Relaxed structures: Zn0.125Cd0.875Te/Cd0.4375Mg0.5625Se0.3125Te0.6875 on Zn0.25Cd0.75Te(001)

Each layer is strained to the substrate's lattice, and an alloy is one quasirandom cell.

Bulk Cd0.4375Mg0.5625Se0.3125Te0.6875, strained in its (001) plane (7 Cd, 9 Mg, 5 Se and 11 Te atoms), relaxed in r2SCAN+rVV10:
32
Lattice="9.0764 0 0 0 9.0764 0 0 0 12.4139" pbc="T T T"
Mg 4.537 0.117 0.626
Cd 0 9.075 0.609
Mg 8.962 4.538 0.688
Mg 4.653 4.425 0.778
Te 2.294 0.005 2.245
Te 2.248 4.52 2.191
Se 6.829 4.554 2.191
Te 6.787 9.06 2.258
Mg 6.815 6.649 3.736
Mg 2.268 2.28 3.804
Cd 6.821 2.377 3.792
Mg 2.292 6.779 3.798
Te 0.04 2.362 5.428
Te 4.509 2.352 5.44
Te 0.006 6.741 5.38
Te 4.559 6.737 5.401
Cd 0.014 0.008 6.952
Cd 4.527 9.071 6.995
Mg 0.144 4.565 7.123
Mg 4.396 4.565 7.146
Te 6.821 4.52 8.537
Te 6.828 0.018 8.621
Se 2.253 4.573 8.631
Te 2.25 9.057 8.684
Cd 2.256 2.375 10.214
Mg 2.132 6.668 10.171
Cd 6.88 6.777 10.196
Cd 6.817 2.301 10.254
Se 0.001 2.348 11.692
Se 4.537 2.321 11.691
Se 0.026 6.724 11.673
Te 4.49 6.762 11.679

A superlattice of the two layers (29 Cd, 15 Mg, 6 Se, 42 Te and 4 Zn atoms), relaxed in r2SCAN:
96
Lattice="9.0764 0 0 0 9.0764 0 0 0 38.2729" pbc="T T T"
Cd 4.601 0.012 0.796
Zn 9.028 0.007 0.825
Cd 4.582 4.532 0.835
Cd 9.045 4.556 0.832
Te 2.181 9.072 2.293
Te 6.908 0.1 2.444
Te 2.278 4.545 2.43
Te 6.813 4.436 2.545
Cd 2.267 2.228 4.024
Zn 6.836 2.243 4.041
Cd 6.824 6.835 4.041
Cd 2.263 6.852 4.03
Te 4.649 2.254 5.573
Te 8.989 2.266 5.597
Te 0.01 6.809 5.705
Te 4.539 6.814 5.685
Cd 4.561 0.031 7.311
Cd 9.066 0.032 7.314
Cd 4.562 4.501 7.314
Cd 9.069 4.505 7.319
Te 2.273 0.011 8.957
Te 6.814 0.003 8.989
Te 2.268 4.534 8.986
Te 6.823 4.537 9.018
Cd 2.239 2.256 10.648
Cd 6.842 2.252 10.669
Cd 2.239 6.828 10.658
Cd 6.838 6.826 10.672
Te 4.534 2.262 12.269
Te 4.541 6.817 12.298
Te 0.009 2.166 12.373
Te 9.073 6.927 12.399
Cd 4.566 4.523 13.927
Cd 9.062 4.534 13.918
Cd 4.542 0.019 13.963
Zn 9.065 0.026 13.953
Te 2.16 0.009 15.496
Te 6.911 0.107 15.528
Te 2.275 4.544 15.548
Te 6.815 4.437 15.614
Zn 6.834 2.246 17.12
Cd 6.826 6.838 17.108
Cd 2.256 2.269 17.198
Cd 2.256 6.822 17.185
Te 4.678 2.273 18.692
Te 8.945 2.319 18.73
Te 4.57 6.807 18.796
Te 9.049 6.758 18.828
Mg 4.581 0.03 20.324
Cd 9.027 0.029 20.37
Mg 4.689 4.517 20.376
Mg 8.925 4.514 20.456
Te 2.289 4.519 21.835
Te 2.312 0.011 21.926
Se 6.784 4.57 21.919
Te 6.757 9.048 22.04
Mg 2.287 2.293 23.48
Cd 6.773 2.39 23.524
Mg 6.794 6.644 23.482
Mg 2.278 6.776 23.47
Te 0.045 2.355 25.092
Te 0.011 6.726 25.075
Te 4.522 6.722 25.106
Te 4.477 2.352 25.168
Cd 0.016 0.006 26.639
Cd 4.519 9.056 26.696
Mg 0.143 4.539 26.8
Mg 4.381 4.562 26.854
Te 6.819 4.513 28.212
Te 6.827 0.016 28.318
Se 2.241 4.566 28.309
Te 2.244 9.053 28.383
Mg 2.147 6.652 29.839
Cd 2.255 2.379 29.901
Cd 6.878 6.763 29.884
Cd 6.809 2.307 29.951
Se 0.047 6.7 31.332
Se 4.525 2.347 31.394
Se 0.006 2.358 31.376
Te 4.482 6.74 31.367
Mg 4.512 0.119 32.684
Cd 0.041 9.06 32.668
Mg 8.979 4.54 32.783
Mg 4.635 4.432 32.93
Te 6.793 9.039 34.245
Se 6.854 4.555 34.285
Te 2.299 9.075 34.344
Te 2.217 4.539 34.361
Cd 6.873 2.321 35.81
Mg 6.84 6.687 35.773
Mg 2.22 2.264 35.924
Mg 2.244 6.809 35.962
Te 4.55 2.291 37.412
Te 4.603 6.789 37.424
Te 9.013 6.912 37.534
Te 9.074 2.182 37.565
